Relaxed structures: F-43m BAs(110) on I4/mmm Ca4Bi2O(001)

4 cells of BAs(110) on 3 of Ca4Bi2O(001), with [1-10] along [1-10]; the film is strained by +4.8% and −1.2% in the plane and −0.7% along its normal. The learned potential PET-MAD placed the film on the substrate, for up to three pairs of terminations. DFT then relaxed up to 6 Å on each side of the interface, with the rest of the substrate held and the rest of the film rigid, and the same atoms of each slab alone.

The interface (56 As, 56 B, 18 Bi, 36 Ca and 9 O atoms), relaxed in r2SCAN+rVV10:
175
Lattice="4.7218 4.7218 0 -9.4436 4.7218 0 0 0 60.48" pbc="T T F"
Ca -4.724 4.722 7.321
Ca -0.003 4.722 7.321
Ca 4.719 4.722 7.321
Bi -2.367 2.361 7.465
Bi 2.355 2.361 7.465
Bi -2.367 7.083 7.465
Ca -0.001 2.36 9.847
Ca -7.085 4.721 9.846
O -4.723 4.72 9.782
Ca -2.363 4.721 9.846
O -0.001 4.72 9.782
Ca 2.358 4.721 9.846
O 4.721 4.72 9.782
Ca -4.722 7.082 9.847
Ca -0.001 7.082 9.847
Bi -2.361 2.361 12.165
Bi 2.361 2.361 12.165
Bi -2.361 7.083 12.165
Ca 0 0 12.537
Ca -4.722 4.722 12.537
Ca 0 4.722 12.537
Ca -2.361 2.361 15.395
Ca 2.361 2.361 15.395
Ca -2.361 7.083 15.395
Bi 0 0 15.766
Bi -4.722 4.722 15.766
Bi 0 4.722 15.766
Ca -4.722 2.361 18.082
O -2.361 2.361 18.082
Ca 0 2.361 18.082
O 2.361 2.361 18.082
Ca -7.083 4.722 18.082
Ca -2.361 4.722 18.082
Ca 2.361 4.722 18.082
Ca -4.722 7.083 18.082
O -2.361 7.083 18.082
Bi 0 0 20.399
Bi -4.722 4.722 20.399
Bi 0 4.722 20.399
Ca -2.361 2.361 20.77
Ca 2.361 2.361 20.77
Ca -2.361 7.083 20.77
Ca 0 0 23.628
Ca -4.722 4.722 23.628
Ca 0 4.722 23.628
Bi -2.361 2.361 23.999
Bi 2.361 2.361 23.999
Bi -2.361 7.083 23.999
O 0.008 4.712 26.115
O -4.713 9.434 26.066
Ca -2.35 4.716 26.224
Ca 0.005 7.071 26.224
Ca -0.012 2.355 26.298
Ca -7.122 4.739 26.275
Ca 2.366 4.733 26.299
O -4.772 4.771 26.278
Ca -4.739 7.121 26.275
Bi -2.438 2.436 28.448
Bi -2.243 6.963 28.562
Bi 2.292 2.428 28.757
Ca -4.769 4.767 28.813
Ca -0.004 4.725 28.994
Ca -4.571 9.292 29.416
As -0.521 2.865 31.334
As -6.535 4.159 31.318
As 1.853 5.238 31.334
As -4.164 6.531 31.318
B 1.496 3.222 31.436
B -2.148 6.865 31.381
B -0.95 0.946 31.64
B -4.613 4.609 31.718
As -1.15 5.867 32.911
As -3.489 3.484 32.953
B -1.45 3.827 32.974
B 0.89 6.166 32.974
As -7.028 7.023 33.001
As -4.663 9.381 33.045
B -7.35 5.002 33.068
B -5.007 7.347 33.068
B -2.035 6.752 34.644
B -0.877 0.873 34.688
As -0.568 2.93 34.654
B 1.495 3.222 34.659
As -6.455 4.089 34.679
B -4.399 4.396 34.674
As 1.787 5.285 34.654
As -4.094 6.45 34.679
As -3.512 3.508 36.34
B -1.446 3.802 36.341
B -7.348 4.982 36.341
As -1.151 5.869 36.34
B 0.915 6.163 36.341
As -7.053 7.049 36.34
B -4.987 7.343 36.341
As -4.692 9.41 36.34
B -0.855 0.851 38.018
As -0.561 2.918 38.018
B 1.505 3.211 38.018
As -6.463 4.098 38.018
B -4.397 4.392 38.018
As 1.8 5.279 38.018
As -4.102 6.459 38.018
B -2.036 6.753 38.018
As -3.512 3.508 39.696
B -1.446 3.802 39.696
B -7.348 4.982 39.696
As -1.151 5.869 39.696
B 0.915 6.163 39.696
As -7.053 7.049 39.696
B -4.987 7.343 39.696
As -4.692 9.41 39.696
B -0.855 0.851 41.374
As -0.561 2.918 41.373
B 1.505 3.211 41.374
As -6.463 4.098 41.373
B -4.397 4.392 41.374
As 1.8 5.279 41.373
As -4.102 6.459 41.373
B -2.036 6.753 41.374
As -3.512 3.508 43.051
B -1.446 3.802 43.051
B -7.348 4.982 43.051
As -1.151 5.869 43.051
B 0.915 6.163 43.051
As -7.053 7.049 43.051
B -4.987 7.343 43.051
As -4.692 9.41 43.051
B -0.855 0.851 44.729
As -0.561 2.918 44.728
B 1.505 3.211 44.729
As -6.463 4.098 44.728
B -4.397 4.392 44.729
As 1.8 5.279 44.728
As -4.102 6.459 44.728
B -2.036 6.753 44.729
As -3.512 3.508 46.406
B -1.446 3.802 46.407
B -7.348 4.982 46.407
As -1.151 5.869 46.406
B 0.915 6.163 46.407
As -7.053 7.049 46.406
B -4.987 7.343 46.407
As -4.692 9.41 46.406
B -0.855 0.851 48.084
As -0.561 2.918 48.084
B 1.505 3.211 48.084
As -6.463 4.098 48.084
B -4.397 4.392 48.084
As 1.8 5.279 48.084
As -4.102 6.459 48.084
B -2.036 6.753 48.084
B -1.45 3.806 49.749
B -7.352 4.987 49.749
B 0.911 6.167 49.749
B -4.991 7.348 49.749
As -3.517 3.515 49.755
As -1.156 5.875 49.755
As -7.058 7.056 49.755
As -4.698 9.417 49.755
B -0.853 0.851 51.437
As -0.525 2.886 51.44
B 1.508 3.212 51.437
As -6.427 4.067 51.44
B -4.394 4.393 51.437
As 1.836 5.247 51.44
As -4.066 6.428 51.44
B -2.033 6.753 51.437
B -1.625 3.988 52.686
B -7.527 5.168 52.686
B 0.736 6.348 52.686
B -5.166 7.529 52.686
As -3.527 3.532 53.198
As -1.166 5.893 53.198
As -7.068 7.073 53.198
As -4.707 9.434 53.198

The strained slab of F-43m BAs(110) alone (56 As and 56 B atoms), relaxed in r2SCAN+rVV10:
112
Lattice="4.7218 4.7218 0 -9.4436 4.7218 0 0 0 35.84" pbc="T T F"
As -0.618 2.971 6.935
As -6.52 4.152 6.935
As 1.743 5.333 6.935
As -4.159 6.513 6.935
B -1.079 1.072 7.453
B 1.281 3.433 7.454
B -4.62 4.613 7.453
B -2.26 6.975 7.454
As -3.513 3.506 8.694
B -1.479 3.833 8.7
B -7.382 5.014 8.7
As -1.152 5.867 8.694
B 0.881 6.194 8.7
As -7.055 7.047 8.694
B -5.021 7.375 8.7
As -4.694 9.408 8.694
B -0.9 0.891 10.379
As -0.599 2.951 10.37
B 1.461 3.252 10.379
As -6.501 4.131 10.369
B -4.441 4.432 10.379
As 1.762 5.312 10.369
As -4.141 6.492 10.37
B -2.08 6.793 10.379
As 2.353 2.359 12.047
As -3.549 3.54 12.047
B -1.483 3.833 12.048
As 4.714 4.72 12.047
B -7.385 5.014 12.048
As -1.188 5.901 12.047
B 0.878 6.194 12.048
B -5.024 7.375 12.048
B -0.893 0.882 13.725
As -0.598 2.949 13.725
B 1.468 3.243 13.725
As -6.5 4.13 13.725
B -4.434 4.423 13.725
As 1.763 5.31 13.725
As -4.139 6.491 13.725
B -2.073 6.784 13.725
As 2.353 2.359 15.403
As -3.549 3.54 15.403
B -1.483 3.833 15.403
As 4.714 4.72 15.403
B -7.385 5.014 15.403
As -1.188 5.901 15.403
B 0.878 6.194 15.403
B -5.024 7.375 15.403
B -0.893 0.882 17.081
As -0.598 2.949 17.08
B 1.468 3.243 17.081
As -6.5 4.13 17.08
B -4.434 4.423 17.081
As 1.763 5.31 17.08
As -4.139 6.491 17.08
B -2.073 6.784 17.081
As 2.353 2.359 18.758
As -3.549 3.54 18.758
B -1.483 3.833 18.758
As 4.714 4.72 18.758
B -7.385 5.014 18.758
As -1.188 5.901 18.758
B 0.878 6.194 18.758
B -5.024 7.375 18.758
B -0.893 0.882 20.436
As -0.598 2.949 20.436
B 1.468 3.243 20.436
As -6.5 4.13 20.436
B -4.434 4.423 20.436
As 1.763 5.31 20.436
As -4.139 6.491 20.436
B -2.073 6.784 20.436
As 2.353 2.359 22.113
As -3.549 3.54 22.113
B -1.483 3.833 22.114
As 4.714 4.72 22.113
B -7.385 5.014 22.114
As -1.188 5.901 22.113
B 0.878 6.194 22.114
B -5.024 7.375 22.114
B -0.893 0.882 23.791
As -0.598 2.949 23.791
B 1.468 3.243 23.791
As -6.5 4.13 23.791
B -4.434 4.423 23.791
As 1.763 5.31 23.791
As -4.139 6.491 23.791
B -2.073 6.784 23.791
As 2.348 2.366 25.462
As -3.554 3.546 25.462
B -1.487 3.838 25.456
As 4.709 4.727 25.462
B -7.389 5.018 25.456
As -1.193 5.907 25.462
B 0.874 6.199 25.456
B -5.029 7.379 25.456
B -0.89 0.883 27.144
As -0.562 2.918 27.147
B 1.471 3.244 27.144
As -6.464 4.098 27.147
B -4.431 4.424 27.144
As 1.799 5.279 27.147
As -4.103 6.459 27.147
B -2.071 6.785 27.144
B -1.662 4.019 28.393
B -7.564 5.2 28.393
B 0.699 6.38 28.393
B -5.203 7.561 28.393
As -0.023 0.022 28.905
As 2.338 2.383 28.905
As -3.564 3.563 28.905
As -1.203 5.924 28.905
